Relaxed crystal structures

Ga2TeSe (P63mc), relaxed in HSE06+D3:
{"group": "P6_3mc", "cell": {"a": 3.885, "c": 16.065}, "sites": [["Ga", "2b", "1/3", "2/3", 0.1742], ["Ga", "2b", "1/3", "2/3", 0.325], ["Se", "2b", "1/3", "2/3", 0.6065], ["Te", "2b", "1/3", "2/3", 0.9072]]}

GaAlTe2 (P63mc), relaxed in HSE06+D3:
{"group": "P6_3mc", "cell": {"a": 4.038, "c": 16.368}, "sites": [["Al", "2a", 0, 0, 0.1742], ["Ga", "2a", 0, 0, 0.3247], ["Te", "2b", "1/3", "2/3", 0.0982], ["Te", "2b", "1/3", "2/3", 0.4018]]}

Ga2TeSe (Pmma), relaxed in HSE06+D3:
{"group": "Pmma", "cell": {"a": 15.942, "b": 3.899, "c": 6.715}, "sites": [["Ga", "4i", 0.1739, 0, 0.9788], ["Ga", "4j", 0.174, 0.5, 0.4998], ["Te", "4i", 0.0936, 0, 0.3217], ["Se", "4j", 0.1036, 0.5, 0.8244]]}

Ga2TeS (Pmma), relaxed in HSE06+D3:
{"group": "Pmma", "cell": {"a": 15.976, "b": 3.823, "c": 6.517}, "sites": [["Ga", "4i", 0.1739, 0, 0.9443], ["Ga", "4j", 0.1741, 0.5, 0.4674], ["Te", "4i", 0.0894, 0, 0.2898], ["S", "4j", 0.113, 0.5, 0.7911]]}
